Relaxed crystal structures

CrTi2O6 (P-421m), relaxed in r2SCAN+U:
{"group": "P-42_1m", "cell": {"a": 4.533, "c": 8.864}, "sites": [["Cr", "2c", 0, 0.5, 0.0771], ["Ti", "2c", 0, 0.5, 0.4096], ["Ti", "2c", 0, 0.5, 0.7475], ["O", "4e", 0.2976, 0.7976, 0.0816], ["O", "4e", 0.3044, 0.8044, 0.4171], ["O", "4e", 0.304, 0.804, 0.7555]]}

Ti2VO6 (P21), relaxed in r2SCAN+U:
{"group": "P2_1", "cell": {"a": 4.56, "b": 4.563, "c": 8.888, "beta": 90.03}, "sites": [["V", "2a", 0.7622, 0.523, 0.0847], ["Ti", "2a", 0.763, 0.5039, 0.4147], ["Ti", "2a", 0.7302, 0.5181, 0.7512], ["O", "2a", 0.0459, 0.7966, 0.0813], ["O", "2a", 0.4526, 0.2022, 0.0815], ["O", "2a", 0.0554, 0.8075, 0.4155], ["O", "2a", 0.4464, 0.1977, 0.4162], ["O", "2a", 0.0547, 0.8051, 0.7513], ["O", "2a", 0.4469, 0.1964, 0.7513]]}

TiVO4 (P21), relaxed in r2SCAN+U:
{"group": "P2_1", "cell": {"a": 4.53, "b": 4.533, "c": 5.928, "beta": 90.01}, "sites": [["V", "2a", 0.7566, 0.523, 0.1276], ["Ti", "2a", 0.7464, 0.5287, 0.6265], ["O", "2a", 0.045, 0.8062, 0.1226], ["O", "2a", 0.4536, 0.2133, 0.1231], ["O", "2a", 0.0561, 0.8164, 0.6246], ["O", "2a", 0.4477, 0.2064, 0.6253]]}

TiVO4 (P21), relaxed in r2SCAN+U:
{"group": "P2_1", "cell": {"a": 5.446, "b": 4.909, "c": 4.516, "beta": 89.52}, "sites": [["V", "2a", 0.9213, 0.26, 0.7563], ["Ti", "2a", 0.5788, 0.7387, 0.7412], ["O", "2a", 0.1172, 0.4089, 0.0165], ["O", "2a", 0.1264, 0.0805, 0.4764], ["O", "2a", 0.3643, 0.579, 0.4741], ["O", "2a", 0.3728, 0.9128, 0.0253]]}

Ti2VO6 (P21/c), relaxed in r2SCAN+U:
{"group": "P2_1/n", "cell": {"a": 16.404, "b": 4.909, "c": 4.526, "beta": 89.69}, "sites": [["V", "4e", 0.724, 0.2646, 0.0053], ["Ti", "4e", 0.9418, 0.7462, 0.9986], ["Ti", "4e", 0.8896, 0.247, 0.5084], ["O", "4e", 0.7892, 0.414, 0.2662], ["O", "4e", 0.7918, 0.0856, 0.7259], ["O", "4e", 0.8713, 0.5838, 0.7239], ["O", "4e", 0.8726, 0.9179, 0.2736], ["O", "4e", 0.9605, 0.0816, 0.7716], ["O", "4e", 0.9594, 0.4185, 0.227]]}

Ti2VO6 (Ima2), relaxed in r2SCAN+U:
{"group": "Ima2", "cell": {"a": 11.411, "b": 9.55, "c": 3.754}, "sites": [["Ti", "8c", 0.0809, 0.1235, 0], ["V", "4b", 0.25, 0.6183, 0.4392], ["O", "4b", 0.25, 0.0759, 0.9872], ["O", "4b", 0.25, 0.6636, 0.9943], ["O", "8c", 0.0825, 0.5841, 0.4989], ["O", "8c", 0.0857, 0.1675, 0.4977]]}

Ti2VO6 (P21/c), relaxed in r2SCAN+U:
{"group": "P2_1/n", "cell": {"a": 5.477, "b": 14.744, "c": 4.525, "beta": 90.56}, "sites": [["V", "4e", 0.8297, 0.2553, 0.0214], ["Ti", "4e", 0.1739, 0.0796, 0.0058], ["Ti", "4e", 0.1709, 0.4133, -0.0074], ["O", "4e", 0.3816, 0.14, 0.2701], ["O", "4e", 0.3821, 0.0275, 0.7295], ["O", "4e", 0.6225, 0.1959, 0.7233], ["O", "4e", 0.6251, 0.304, 0.2607], ["O", "4e", 0.3833, 0.4728, 0.2699], ["O", "4e", 0.3811, 0.3605, 0.7213]]}
